Relaxed surfaces of Bi2Te3 (P-31c)

Miller indices refer to the conventional cell with roughly a = 11.6 Å, c = 22.3 Å. A slab's termination, or an adsorbate's site, needn't be the most stable one. Unless it was free, the lattice is the bulk crystal's, which may come from another functional.

A (0001) slab (28 Bi and 42 Te atoms), relaxed in r2SCAN+D4:
70
Lattice="11.5922 0 0 -5.7961 10.0391 0 0 0 33.1647" pbc="T T F"
Te 9.108 0.472 7.242
Te 1.651 1.915 7.242
Te 5.796 3.346 7.241
Te -1.658 4.778 7.235
Te 2.487 6.214 7.235
Te 6.629 7.652 7.242
Te -0.829 9.086 7.235
Bi 6.622 0.951 8.946
Bi 3.309 3.829 8.946
Bi 7.457 5.259 8.946
Bi 0 6.693 8.945
Bi -0.83 2.388 8.954
Bi 4.143 8.126 8.954
Bi -3.313 9.564 8.954
Te 0 0 10.998
Te 4.138 1.449 11.014
Te 8.268 2.859 11.014
Te 0.819 4.303 11.006
Te 4.982 5.731 11.014
Te -2.478 7.178 11.006
Te 1.66 8.596 11.006
Bi -1.671 4.775 13.046
Bi 2.497 6.204 13.046
Bi -0.825 9.099 13.046
Bi 9.114 0.473 13.075
Bi 1.649 1.91 13.075
Bi 5.796 3.346 13.088
Bi 6.626 7.656 13.075
Te 0 6.693 14.72
Te 6.648 0.949 14.793
Te -0.847 2.393 14.787
Te 3.294 3.808 14.793
Te 7.447 5.283 14.793
Te 4.147 8.109 14.787
Te -3.3 9.576 14.787
Te 4.944 0.949 18.372
Te 0.847 2.393 18.377
Te 8.299 3.808 18.372
Te 4.145 5.283 18.372
Te 0 6.693 18.445
Te -4.147 8.109 18.377
Te 3.3 9.576 18.377
Bi 2.479 0.473 20.09
Bi 9.943 1.91 20.09
Bi 5.796 3.346 20.076
Bi 1.671 4.775 20.119
Bi -2.497 6.204 20.119
Bi 4.967 7.656 20.09
Bi 0.825 9.099 20.119
Te 0 0 22.167
Te 7.454 1.449 22.151
Te 3.324 2.859 22.151
Te -0.819 4.303 22.158
Te 6.61 5.731 22.151
Te 2.478 7.178 22.158
Te -1.66 8.596 22.158
Bi 4.97 0.951 24.219
Bi 0.83 2.388 24.211
Bi 8.283 3.829 24.219
Bi 4.135 5.259 24.219
Bi 0 6.693 24.22
Bi -4.143 8.126 24.211
Bi 3.313 9.564 24.211
Te 2.484 0.472 25.923
Te 9.941 1.915 25.923
Te 5.796 3.346 25.924
Te 1.658 4.778 25.93
Te -2.487 6.214 25.93
Te 4.963 7.652 25.923
Te 0.829 9.086 25.93
